Relaxed structures from a DFT study of an N vacancy near the interface of Si3N4 on Si(111)

They can include metastable forms and reference structures, such as a clean host or a free molecule. Learned potentials proposed many of the starting structures, and made any amorphous part.

A periodic cell (H25N82Si172, charge +1), relaxed in HSE06:
279
Lattice="11.5491 0 0 0 13.3358 0 -0.9832 0.6514 26.3475" pbc="T T T"
Si 1.668 3.349 0.442
Si 7.517 6.487 0.49
Si 11.228 6.696 0.499
Si 3.69 6.973 0.6
Si 3.541 0.132 0.667
Si 11.2 0.277 0.716
Si 5.328 3.578 0.749
Si 1.783 10.197 0.669
Si 5.703 10.206 0.72
Si 9.456 3.335 0.882
Si 9.329 10.214 0.94
Si 7.484 0.148 1.095
Si 1.724 5.67 1.158
Si 11.338 9.002 1.286
Si 7.487 8.835 1.391
Si 3.529 2.325 1.527
Si 7.342 2.458 1.537
Si 5.503 5.756 1.527
Si 3.692 9.128 1.495
Si 1.602 12.409 1.476
Si 9.412 5.621 1.57
Si 5.478 12.387 1.565
Si 11.395 2.38 1.685
Si 9.419 12.407 1.784
Si 1.716 5.678 3.645
Si 11.344 9.008 3.726
Si 7.459 8.97 3.791
Si 3.646 9.063 3.843
Si 3.575 2.362 3.88
Si 7.434 2.412 3.891
Si 5.545 5.744 3.885
Si 9.396 5.68 3.911
Si 1.641 12.401 3.853
Si 5.489 12.401 3.896
Si 11.334 2.371 4
Si 9.43 12.388 4.066
Si 1.71 7.89 4.534
Si 3.599 4.598 4.61
Si 11.361 4.617 4.636
Si 9.414 7.928 4.6
Si 7.429 11.238 4.593
Si 3.573 11.278 4.625
Si 1.691 1.252 4.739
Si 5.518 1.289 4.676
Si 9.355 1.301 4.73
Si 7.45 4.612 4.688
Si 5.535 7.947 4.681
Si 11.34 11.21 4.67
Si 1.699 7.894 6.927
Si 5.528 1.292 7.031
Si -0.238 4.604 7.002
Si 3.601 4.591 7.003
Si 7.459 4.611 7.033
Si 5.521 7.946 7.032
Si 9.387 7.928 6.97
Si -0.231 11.267 7.011
Si 3.59 11.277 6.962
Si 7.417 11.269 6.966
Si 1.685 1.273 7.083
Si 9.348 1.283 7.078
Si 1.687 10.13 7.702
Si 9.356 10.165 7.7
Si 1.663 3.511 7.842
Si 5.546 3.513 7.841
Si 9.372 3.499 7.844
Si -0.233 6.817 7.76
Si 3.608 6.796 7.802
Si 7.446 6.832 7.785
Si 5.498 10.178 7.789
Si -0.259 13.511 7.825
Si 3.621 13.478 7.783
Si 7.414 13.486 7.844
Si 1.677 10.161 10.021
Si 9.345 10.172 10.026
Si -0.242 6.811 10.114
Si 7.419 6.823 10.137
Si 5.486 10.177 10.148
Si 3.625 13.47 10.115
Si 1.636 3.526 10.219
Si 5.573 3.518 10.227
Si 9.345 3.483 10.22
Si 3.62 6.775 10.178
Si 7.396 13.481 10.237
Si -0.264 13.551 10.194
Si -0.264 9.071 10.721
Si 3.609 2.375 10.799
Si 3.546 9.018 10.832
Si 7.437 9.059 10.829
Si 1.682 12.379 10.828
Si 9.349 5.731 10.892
Si 9.366 12.366 10.865
Si 1.67 5.755 11.029
Si 7.449 2.35 11.131
Si -0.292 2.444 11.104
Si 5.552 5.724 11.111
Si 5.464 12.354 11.076
Si -0.305 9.086 13.013
Si 3.592 2.4 13.089
Si 3.446 9.047 13.149
Si 7.379 9.085 13.148
Si 9.336 5.804 13.224
Si 9.356 12.348 13.187
Si 1.637 12.435 13.152
Si 1.739 5.819 13.43
Si -0.323 2.574 13.543
Si 5.375 12.316 13.498
Si 7.472 2.319 13.6
Si 5.598 5.751 13.566
Si 1.644 1.35 13.921
Si 9.339 8.049 13.89
Si -0.233 11.265 13.884
Si 5.411 8.114 14.004
Si 7.422 11.254 13.992
Si 3.634 4.524 14.095
Si 1.493 8.08 14.101
Si 3.349 11.136 14.148
Si 5.333 1.228 14.221
Si 9.515 1.06 14.286
Si -0.285 5.038 14.256
Si 7.629 4.641 14.383
H 7.601 11.058 15.46
N 1.976 1.393 15.613
N 9.641 8.222 15.612
N 5.345 8.741 15.623
N 0.106 11.258 15.627
N 3.536 3.905 15.704
H 7.254 2.077 15.781
N 0.993 8.456 15.827
N 2.944 10.489 15.8
N -0.592 5.86 15.885
N 9.804 13.612 15.871
N 4.804 1.236 15.951
H 9.341 9.123 15.973
Si 3.349 2.216 16.129
N 8.085 4.71 16.099
H 6.116 8.443 16.214
H 1.477 0.845 16.312
Si -0.465 7.626 16.34
Si 1.278 10.148 16.33
Si 4.235 9.601 16.608
Si 9.699 4.987 16.745
Si 10.914 12.416 16.667
N 7.226 2.127 16.799
H -0.279 3.17 16.822
N 10.344 3.426 17.131
Si 5.956 1.042 17.229
N 7.011 12.933 17.228
Si 8.719 13.386 17.199
Si 7.108 3.808 17.308
Si 3.988 4.282 17.351
H 3.151 7.684 17.528
H 3.38 12.412 17.529
N 5.591 4.351 17.647
H 8.151 7.889 17.552
N 5.11 10.613 17.681
N 9.617 11.918 17.672
N 0.574 13.126 17.737
N 3.123 2.71 17.756
H 2.011 5.409 17.791
N 3.603 8.549 17.79
N 0.945 10.476 18.037
Si 6.552 11.462 18.039
N 10.807 8.181 18.074
H 0.168 0.582 18.228
N 2.936 5.386 18.204
N 9.502 5.826 18.238
Si 9.236 7.464 18.428
N 9.321 1.012 18.505
Si 9.645 2.681 18.48
N 7.792 10.326 18.512
N 3.143 12.297 18.512
N 8.132 3.558 18.723
Si 1.467 12.029 18.749
N 5.1 1.235 18.849
H 10.003 5.411 19.014
Si 0.039 9.402 19.05
Si 3.585 1.904 19.073
Si 9.175 11.198 19.127
Si 4.358 11.233 19.177
Si 4.367 8.488 19.312
H 7.16 0.947 19.415
N 6.045 8.138 19.418
N 5.85 12.012 19.503
H -0.032 3.536 19.633
Si 7.287 9.252 19.693
N -0.666 2.761 19.786
Si 8.491 0.577 19.924
Si 2.985 5.734 19.881
N 8.408 7.782 20.017
N 10.275 10.164 20.007
Si 5.55 13.522 20.15
H 1.613 1.809 20.226
Si 7.647 4.18 20.206
N 3.605 7.28 20.171
N 6.474 5.436 20.324
N 4.03 9.923 20.266
N 8.489 12.269 20.319
N 1.129 9.15 20.376
N 2.586 2.017 20.453
Si 6.76 7.036 20.514
N 1.418 12.128 20.488
N 1.456 6.269 20.647
N 3.773 4.45 20.813
H 8.997 7.91 20.847
Si 2.132 7.864 20.886
N 9.161 4.459 20.993
N 8.867 1.676 21.166
Si 9.97 2.929 21.217
N 6.599 3.25 21.246
N 7.137 9.914 21.227
N 4.253 13.014 21.214
Si 5.435 4.512 21.388
Si 1.315 10.642 21.405
N 6.456 0.634 21.522
Si 2.732 3.315 21.639
Si 7.676 11.507 21.728
Si 10.187 10.092 21.787
Si 2.659 12.758 21.751
Si 7.385 1.943 21.996
N 1.137 3.969 22.01
Si 3.713 9.831 22.042
Si 0.925 5.656 22.139
N 6.549 7.344 22.206
N 2.673 8.477 22.399
N 2.682 11.122 22.383
Si 9.547 5.022 22.515
N 0.094 10.515 22.537
Si 6.53 8.98 22.563
N 9.06 11.11 22.597
Si 5.367 13.163 22.562
N -0.672 6.082 22.659
N 9.639 8.643 22.756
N 10.202 3.337 23.028
N 5.317 5.013 23.048
N 6.467 11.926 22.973
N 3.429 2.826 23.122
N 5.029 9.617 23.051
N 0.875 1.608 23.294
H 2.864 5.771 23.301
Si 0.441 3.24 23.401
N 8.22 5.527 23.35
N 1.919 6.113 23.453
Si 6.594 6.116 23.473
Si 2.718 1.155 23.609
N 7.734 1.92 23.658
Si 10.562 7.467 23.692
Si 8.874 9.863 23.784
N 4.785 0.636 23.902
Si 2.064 7.77 23.859
Si 4.475 3.852 24.103
N 7.239 9.539 24.076
Si 5.92 10.698 24.068
N 0.452 8.288 24.155
Si 0.144 10.008 24.19
Si 6.209 1.443 24.542
Si 9.177 2.563 24.458
N 10.118 10.148 24.911
Si 0.516 1.572 24.976
N 5.629 2.953 24.981
Si 8.503 5.698 25.041
H 1.929 11.338 24.959
N 0.614 3.384 25.128
H 3.936 8.381 25.074
H 6.397 3.57 25.229
N 6.879 6.431 25.201
N 9.786 6.889 25.168
N 3.053 7.913 25.236
H 4.797 12.244 25.177
N 2.101 0.863 25.304
N 10.291 1.379 25.302
N 1.078 10.897 25.278
H 10.036 11.065 25.329
H 3.249 5.456 25.38
N 5.039 11.27 25.384
N 8.761 3.99 25.464
N 3.857 4.654 25.452
H 7.506 13.147 25.534
N 6.947 13.947 25.79
H 8.134 11.246 25.852

A periodic cell (H25N82Si172, charge +1), relaxed in HSE06:
279
Lattice="11.5491 0 0 0 13.3358 0 -0.9832 0.6514 26.3475" pbc="T T T"
Si 7.475 6.454 0.448
Si 1.636 3.328 0.478
Si 11.19 6.667 0.477
Si 3.514 0.114 0.647
Si 11.228 0.254 0.648
Si 3.666 6.948 0.588
Si 5.304 3.564 0.684
Si 1.779 10.163 0.663
Si 5.705 10.176 0.725
Si 9.425 3.323 0.873
Si 9.321 10.195 0.928
Si 7.486 0.14 1.113
Si 1.694 5.658 1.154
Si 11.325 8.975 1.277
Si 7.485 8.805 1.389
Si 3.52 2.308 1.505
Si 7.315 2.451 1.531
Si 5.475 5.728 1.51
Si 3.687 9.103 1.491
Si 1.59 12.379 1.455
Si 5.47 12.371 1.544
Si 9.373 5.603 1.55
Si 11.358 2.344 1.669
Si 9.437 12.394 1.765
Si 1.699 5.67 3.644
Si 11.336 8.995 3.72
Si 7.456 8.954 3.788
Si 3.641 9.05 3.839
Si 1.64 12.389 3.839
Si 3.572 2.351 3.865
Si 7.418 2.406 3.888
Si 5.532 5.727 3.874
Si 9.376 5.673 3.899
Si 5.484 12.393 3.882
Si 11.319 2.352 3.988
Si 9.436 12.377 4.052
Si 1.703 7.883 4.535
Si 3.586 4.588 4.604
Si 11.342 4.602 4.625
Si 9.409 7.917 4.601
Si 7.43 11.23 4.578
Si 3.571 11.267 4.62
Si 1.684 1.242 4.727
Si 5.508 1.278 4.676
Si 9.343 1.288 4.728
Si 7.436 4.603 4.693
Si 5.53 7.934 4.676
Si 11.342 11.198 4.667
Si 1.698 7.896 6.931
Si 5.522 1.286 7.035
Si -0.246 4.595 7
Si 3.595 4.585 7.002
Si 7.451 4.606 7.042
Si 5.52 7.943 7.029
Si 9.385 7.924 6.971
Si -0.23 11.264 7.012
Si 3.59 11.275 6.962
Si 7.416 11.268 6.959
Si 1.683 1.268 7.077
Si 9.343 1.276 7.081
Si 1.689 10.135 7.716
Si 9.355 10.163 7.699
Si 1.659 3.505 7.844
Si -0.232 6.813 7.754
Si 3.608 6.794 7.799
Si 7.443 6.83 7.788
Si 5.5 10.178 7.792
Si -0.259 13.508 7.831
Si 3.616 13.474 7.791
Si 5.537 3.506 7.852
Si 9.366 3.491 7.855
Si 7.409 13.481 7.851
Si 1.682 10.179 10.042
Si 9.345 10.177 10.029
Si -0.235 6.816 10.107
Si 7.42 6.829 10.141
Si 3.626 13.473 10.129
Si 1.64 3.524 10.227
Si 5.565 3.515 10.244
Si 9.343 3.48 10.237
Si 3.626 6.781 10.175
Si 5.49 10.19 10.161
Si 7.394 13.484 10.25
Si -0.26 13.555 10.206
Si -0.261 9.078 10.721
Si 3.604 2.369 10.835
Si 3.551 9.025 10.837
Si 7.438 9.066 10.841
Si 9.356 5.738 10.88
Si 1.686 12.399 10.873
Si 9.367 12.37 10.874
Si 1.677 5.759 11.02
Si -0.287 2.447 11.121
Si 5.555 5.728 11.116
Si 5.463 12.367 11.109
Si 7.44 2.349 11.155
Si -0.296 9.102 13.014
Si 3.588 2.388 13.135
Si 9.358 5.817 13.205
Si 3.459 9.059 13.155
Si 7.382 9.098 13.165
Si 9.363 12.36 13.2
Si 1.652 12.473 13.213
Si 1.761 5.829 13.415
Si 7.454 2.318 13.634
Si -0.316 2.583 13.566
Si 5.61 5.753 13.57
Si 5.377 12.341 13.55
Si 9.349 8.058 13.886
Si -0.221 11.281 13.898
Si 1.652 1.389 14.036
Si 5.416 8.114 14.017
Si 7.428 11.27 14.014
Si 3.643 4.519 14.092
Si 1.506 8.09 14.094
Si -0.261 5.049 14.236
Si 3.361 11.141 14.172
Si 9.508 1.076 14.296
Si 5.296 1.245 14.333
Si 7.657 4.65 14.359
H 7.614 11.078 15.484
N 9.657 8.218 15.608
N 5.344 8.723 15.642
N 0.112 11.264 15.642
N 1.937 1.494 15.744
N 3.535 3.931 15.701
H 7.13 2.094 15.809
N 1.008 8.466 15.817
N 2.96 10.486 15.818
N -0.546 5.869 15.863
N 9.799 13.62 15.875
H 9.358 9.117 15.973
N 4.759 1.284 16.064
N 8.153 4.729 16.056
H 6.104 8.402 16.235
Si 3.322 2.294 16.306
Si -0.441 7.627 16.327
Si 1.29 10.151 16.338
H 1.491 0.855 16.403
Si 4.251 9.599 16.633
Si 9.751 4.992 16.717
Si 10.912 12.426 16.678
N 7.188 2.19 16.822
H -0.228 3.165 16.799
N 10.398 3.432 17.108
Si 8.705 13.405 17.201
Si 7.142 3.886 17.268
Si 4.045 4.424 17.29
N 6.988 13.011 17.284
Si 5.907 1.156 17.368
N 5.663 4.549 17.527
H 3.202 7.657 17.544
H 8.162 7.906 17.539
H 3.407 12.443 17.573
H 2.044 5.503 17.663
N 5.147 10.604 17.698
N 9.607 11.93 17.67
N 3.609 8.549 17.814
N 0.573 13.11 17.764
N 3.22 2.931 17.89
N 0.946 10.464 18.045
N 2.975 5.588 18.057
N 10.825 8.177 18.061
Si 6.547 11.521 18.062
H 0.188 0.58 18.248
N 9.536 5.834 18.206
Si 9.678 2.69 18.448
Si 9.252 7.467 18.401
N 9.341 1.026 18.493
N 7.787 10.371 18.528
N 3.142 12.219 18.526
N 8.18 3.586 18.679
Si 1.479 12.01 18.759
N 5.069 1.458 18.999
H 10.063 5.437 18.974
Si 0.06 9.378 19.046
Si 9.19 11.21 19.129
Si 4.368 11.208 19.176
Si 4.397 8.451 19.317
Si 3.745 2.594 19.431
N 6.079 8.136 19.384
H 7.191 1.004 19.465
N 5.805 12.092 19.503
H 0.024 3.5 19.602
Si 7.303 9.261 19.674
N -0.639 2.752 19.761
Si 3.069 5.657 19.767
Si 8.521 0.595 19.917
H 1.687 1.601 20.005
N 8.433 7.796 19.995
N 10.298 10.16 20.003
Si 7.73 4.196 20.166
N 3.692 7.199 20.188
Si 5.457 13.604 20.159
N 4.002 4.2 20.305
N 6.565 5.436 20.29
N 4.063 9.888 20.28
N 8.511 12.283 20.328
N 1.16 9.083 20.369
N 2.476 1.969 20.528
Si 6.789 7.036 20.476
N 1.433 12.084 20.514
N 1.538 6.186 20.603
H 9.026 7.919 20.822
N 9.239 4.485 20.943
Si 2.194 7.792 20.86
N 8.929 1.668 21.184
Si 10.016 2.942 21.198
N 6.699 3.251 21.209
Si 5.462 4.442 21.227
N 7.148 9.911 21.218
N 4.252 13.001 21.281
Si 1.34 10.576 21.405
N 6.432 0.659 21.539
Si 7.715 11.492 21.72
Si 10.208 10.069 21.775
Si 2.662 12.7 21.763
Si 7.423 1.933 21.968
Si 3.736 9.793 22.043
Si 2.018 2.585 22.081
N 0.962 3.969 22.06
Si 0.927 5.644 22.086
N 6.521 7.337 22.165
N 2.7 8.429 22.385
N 2.693 11.072 22.403
Si 9.501 5.053 22.48
Si 6.544 8.964 22.546
N 0.116 10.464 22.535
Si 5.425 13.098 22.549
N -0.678 6.074 22.647
N 9.091 11.09 22.595
N 9.648 8.621 22.742
N 5.218 4.973 22.892
N 6.523 11.9 22.992
N 0.755 1.797 23.111
N 10.057 3.394 23.072
N 5.05 9.603 23.059
N 3.365 2.675 23.167
H 2.865 5.756 23.21
N 8.153 5.515 23.302
N 1.92 6.077 23.411
Si 6.515 6.081 23.393
Si 0.209 3.424 23.49
N 7.743 1.878 23.644
Si 10.557 7.448 23.682
Si 3.162 0.982 23.772
Si 2.066 7.729 23.837
Si 8.893 9.838 23.772
Si 4.413 3.821 24.002
N 4.864 13.872 23.958
N 7.264 9.501 24.066
Si 5.955 10.661 24.077
N 0.456 8.247 24.158
Si 0.156 9.968 24.188
Si 6.28 1.452 24.544
Si 9.149 2.555 24.456
Si 0.587 1.583 24.826
N 5.593 2.938 24.876
N 10.132 10.118 24.907
Si 8.437 5.683 24.994
H 1.982 11.223 24.968
N 0.604 3.379 25.144
N 6.802 6.387 25.147
N 9.739 6.863 25.14
H 3.947 8.3 25.061
N 2.133 0.857 25.237
N 10.35 1.363 25.223
H 6.311 3.592 25.178
N 3.044 7.871 25.223
H 4.889 12.225 25.215
H 3.287 5.477 25.311
N 1.09 10.861 25.274
H 10.049 11.037 25.322
N 3.864 4.651 25.376
N 5.077 11.238 25.394
N 8.711 3.976 25.454
H 7.561 13.183 25.553
N 6.994 0.643 25.809
H 8.132 11.224 25.837

A periodic cell (H25N82Si172, net moment 1 μB), relaxed in HSE06:
279
Lattice="11.5491 0 0 0 13.3358 0 -0.9832 0.6514 26.3475" pbc="T T T"
Si 7.462 6.496 0.442
Si 1.638 3.268 0.506
Si 11.195 6.688 0.476
Si 11.147 0.33 0.584
Si 3.653 6.963 0.592
Si 1.788 10.222 0.637
Si 3.64 0.115 0.656
Si 5.306 3.584 0.681
Si 5.721 10.185 0.716
Si 9.411 3.374 0.885
Si 9.335 10.221 0.921
Si 7.519 0.151 1.085
Si 1.693 5.635 1.132
Si 11.343 9.004 1.262
Si 1.58 12.477 1.327
Si 7.501 8.828 1.385
Si 3.552 2.306 1.521
Si 7.32 2.465 1.545
Si 5.472 5.75 1.509
Si 3.684 9.134 1.474
Si 9.363 5.643 1.554
Si 5.535 12.366 1.574
Si 11.335 2.362 1.683
Si 9.457 12.417 1.77
Si 1.701 5.677 3.63
Si 11.348 9.016 3.706
Si 1.65 12.416 3.749
Si 7.465 8.97 3.786
Si 3.648 9.07 3.824
Si 3.587 2.361 3.874
Si 7.427 2.418 3.896
Si 5.536 5.741 3.871
Si 9.377 5.699 3.899
Si 5.509 12.398 3.901
Si 11.32 2.371 3.993
Si 9.434 12.39 4.05
Si 1.711 7.894 4.519
Si 3.59 4.599 4.599
Si 11.343 4.619 4.623
Si 9.421 7.939 4.599
Si 7.444 11.237 4.598
Si 11.362 11.228 4.635
Si 3.566 11.292 4.593
Si 1.689 1.245 4.706
Si 5.522 1.288 4.684
Si 9.35 1.298 4.733
Si 7.442 4.619 4.692
Si 5.535 7.95 4.667
Si 1.706 7.905 6.917
Si 3.593 11.286 6.94
Si 5.531 1.292 7.039
Si -0.241 4.608 6.995
Si 3.601 4.594 6.995
Si 7.457 4.616 7.039
Si 9.394 7.938 6.967
Si 5.525 7.953 7.021
Si -0.215 11.278 6.986
Si 7.426 11.272 6.969
Si 1.689 1.273 7.059
Si 9.349 1.283 7.082
Si 1.697 10.144 7.702
Si 9.372 10.175 7.694
Si 1.664 3.509 7.832
Si 5.543 3.514 7.848
Si -0.224 6.824 7.75
Si 3.614 6.801 7.792
Si 7.45 6.841 7.782
Si 5.501 10.188 7.785
Si -0.25 13.515 7.823
Si 3.62 13.48 7.785
Si 9.372 3.5 7.851
Si 7.417 13.487 7.855
Si 1.689 10.183 10.029
Si 9.358 10.182 10.023
Si -0.227 6.821 10.103
Si 7.426 6.833 10.134
Si 3.632 13.476 10.122
Si 1.647 3.525 10.216
Si 5.572 3.517 10.239
Si 9.35 3.484 10.232
Si 3.632 6.783 10.169
Si 5.494 10.192 10.152
Si -0.251 13.557 10.198
Si 7.401 13.486 10.25
Si -0.25 9.081 10.716
Si 3.61 2.371 10.831
Si 3.556 9.026 10.829
Si 7.446 9.071 10.831
Si 9.363 5.741 10.877
Si 1.694 12.4 10.867
Si 9.377 12.372 10.873
Si 1.684 5.759 11.015
Si -0.279 2.448 11.115
Si 5.561 5.728 11.111
Si 5.469 12.368 11.104
Si 7.447 2.352 11.153
Si -0.287 9.098 13.008
Si 3.594 2.384 13.13
Si 3.464 9.052 13.146
Si 9.363 5.812 13.202
Si 7.389 9.093 13.154
Si 9.372 12.356 13.197
Si 1.661 12.467 13.207
Si 1.766 5.821 13.411
Si 5.384 12.337 13.544
Si 7.462 2.314 13.63
Si -0.308 2.578 13.56
Si 5.616 5.743 13.565
Si 9.357 8.055 13.878
Si -0.212 11.274 13.894
Si 1.659 1.382 14.031
Si 5.422 8.101 14.003
Si 7.435 11.264 14.007
Si 3.647 4.512 14.095
Si 1.512 8.082 14.088
Si -0.258 5.042 14.234
Si 3.368 11.131 14.167
Si 9.518 1.072 14.295
Si 5.303 1.241 14.326
Si 7.666 4.644 14.361
H 7.622 11.066 15.476
N 9.666 8.214 15.598
N 5.344 8.695 15.63
N 0.123 11.255 15.636
N 1.944 1.482 15.739
N 3.534 3.922 15.703
H 7.148 2.082 15.809
N 1.012 8.453 15.81
N 2.966 10.469 15.807
N -0.543 5.858 15.862
N 9.813 13.617 15.872
H 9.364 9.109 15.967
N 4.766 1.277 16.053
N 8.163 4.717 16.058
H 6.094 8.36 16.229
Si 3.327 2.283 16.305
Si -0.437 7.616 16.323
Si 1.298 10.137 16.334
H 1.493 0.848 16.4
Si 4.255 9.576 16.622
Si 9.761 4.975 16.726
Si 10.922 12.417 16.673
N 7.194 2.18 16.821
H -0.217 3.151 16.812
N 10.41 3.42 17.123
Si 8.717 13.401 17.2
Si 7.146 3.875 17.27
Si 4.042 4.411 17.296
N 6.999 12.997 17.256
Si 5.913 1.141 17.358
N 5.664 4.538 17.516
H 3.188 7.644 17.536
H 8.174 7.879 17.526
H 3.417 12.407 17.548
H 2.031 5.463 17.664
N 5.157 10.58 17.675
N 9.615 11.92 17.656
N 3.608 8.53 17.802
N 0.585 13.096 17.758
N 3.22 2.915 17.889
N 0.956 10.445 18.038
Si 6.559 11.5 18.029
N 2.958 5.565 18.061
N 10.83 8.162 18.052
N 9.55 5.82 18.211
H 0.189 0.554 18.253
Si 9.259 7.452 18.402
N 9.356 1.016 18.495
Si 9.687 2.682 18.467
N 7.8 10.349 18.503
N 3.155 12.192 18.503
N 8.187 3.583 18.678
Si 1.494 11.992 18.751
N 5.062 1.439 18.978
H 10.053 5.412 18.99
Si 0.071 9.358 19.041
Si 9.199 11.194 19.113
Si 4.381 11.185 19.162
Si 4.387 8.428 19.311
H 7.203 0.993 19.403
Si 3.736 2.577 19.436
N 6.073 8.121 19.367
N 5.821 12.069 19.464
H 0.02 3.491 19.645
Si 7.3 9.247 19.653
N -0.653 2.75 19.793
Si 3.052 5.626 19.776
Si 8.512 0.587 19.916
H 1.681 1.579 20.019
N 8.432 7.783 19.985
N 10.309 10.145 19.987
Si 5.465 13.576 20.119
Si 7.717 4.185 20.165
N 3.671 7.176 20.175
N 3.998 4.186 20.294
N 6.557 5.429 20.288
N 4.071 9.868 20.27
N 8.52 12.268 20.304
N 1.166 9.05 20.364
N 2.465 1.963 20.538
Si 6.784 7.028 20.468
N 1.452 12.064 20.5
N 1.543 6.122 20.658
H 9.019 7.912 20.816
Si 2.182 7.748 20.879
N 9.211 4.471 20.972
N 8.904 1.664 21.185
Si 9.995 2.935 21.234
N 6.655 3.225 21.153
Si 5.449 4.434 21.223
N 7.159 9.899 21.196
N 4.277 12.958 21.242
Si 1.357 10.56 21.392
N 6.474 0.611 21.47
Si 7.736 11.476 21.698
Si 10.223 10.056 21.761
Si 2.69 12.688 21.76
Si 7.382 1.932 21.943
Si 3.744 9.77 22.04
Si 2.005 2.544 22.117
Si 0.908 5.572 22.144
N 6.501 7.342 22.146
N 0.901 3.891 22.153
N 2.71 8.402 22.388
N 2.706 11.053 22.391
Si 9.495 5.04 22.51
Si 6.553 8.966 22.535
N 0.132 10.449 22.517
Si 5.476 13.064 22.491
N 9.112 11.083 22.57
N -0.689 6.067 22.658
N 9.656 8.62 22.727
N 5.226 4.962 22.893
N 6.551 11.87 22.959
N 3.4 2.684 23.129
N 10.015 3.374 23.113
N 5.061 9.6 23.056
N 0.812 1.685 23.183
N 8.145 5.559 23.299
H 2.853 5.724 23.252
N 1.91 6.053 23.442
Si 6.499 6.098 23.386
N 7.617 1.976 23.611
Si 0.152 3.243 23.574
Si 3.285 0.99 23.735
Si 10.555 7.449 23.676
Si 2.063 7.71 23.842
Si 8.909 9.841 23.759
N 4.938 13.866 23.866
Si 4.402 3.829 24.013
N 7.281 9.5 24.05
Si 5.973 10.663 24.069
N 0.457 8.243 24.151
Si 0.172 9.968 24.176
Si 6.246 1.455 24.538
Si 8.99 2.617 24.501
Si 0.824 1.413 24.945
N 5.496 2.902 24.949
N 10.149 10.136 24.891
H 2.009 11.221 24.938
Si 8.399 5.757 24.992
N 6.77 6.462 25.127
N 9.721 6.91 25.141
H 3.935 8.319 25.063
N 2.471 0.886 25.244
N 0.613 3.235 25.212
N 3.045 7.864 25.225
N 1.121 10.854 25.248
H 4.987 12.248 25.239
N 9.855 1.427 25.303
H 6.211 3.545 25.286
H 3.356 5.563 25.309
H 10.063 11.065 25.283
N 3.864 4.693 25.376
N 5.086 11.243 25.379
N 8.613 4.082 25.466
H 7.896 13.659 25.571
H 8.146 11.236 25.834
N 6.933 13.909 25.768
